Relaxed point defects in InTaBa2O6 (Fm-3m)

Each is one defect in a periodic cell, named by the atoms that it adds and removes. Nearby atoms may have rearranged, and its site needn't be the most stable one. Unless it was free, the lattice is the bulk crystal's, which may come from another functional.

One interstitial H atom (Ba8HIn4O24Ta4, net moment 1 μB), relaxed in r2SCAN with the lattice free:
41
Lattice="0 -0.0186 -8.3744 8.3227 0 0 0 -8.3111 -0.0185" pbc="T T T"
O 2.001 -4.198 -8.377
In 4.165 -4.172 -8.361
O 6.329 -4.198 -8.377
O 4.165 -6.344 -8.327
O 0.004 -2.209 -8.284
In 0.004 -0.062 -8.25
O 2.174 -0.038 -8.348
Ta 4.165 -0.038 -8.35
O 6.155 -0.038 -8.348
O 0.004 -4.367 -6.403
O 4.165 -0.066 -6.351
Ba 2.091 -6.262 -6.277
Ba 6.239 -6.262 -6.277
Ba 2.063 -2.122 -6.261
Ba 6.267 -2.122 -6.261
O 0.004 -8.162 -6.222
O 4.165 -4.129 -6.188
O 0.004 -2.096 -4.419
O 4.165 -6.164 -4.222
In 0.004 -4.204 -4.185
O 2.187 -4.184 -4.189
Ta 4.165 -4.155 -4.209
O 6.143 -4.184 -4.189
Ta 0.004 -0.03 -4.219
In 4.165 -0.022 -4.17
O 4.165 -2.18 -4.137
O 1.993 -0.043 -4.131
O 6.337 -0.043 -4.131
O 0.004 -6.315 -3.894
O 4.165 -4.192 -2.185
O 0.004 -8.287 -2.082
Ba 2.203 -6.174 -2.108
Ba 6.127 -6.174 -2.108
Ba 2.089 -2.095 -2.096
Ba 6.241 -2.095 -2.096
O 4.165 -8.274 -1.996
H 0.004 -7.318 -1.98
O 0.004 -4.017 -1.998
O 0.004 -6.183 -0.216
Ta 0.004 -4.195 -0.022
O 4.165 -2.003 -0.042
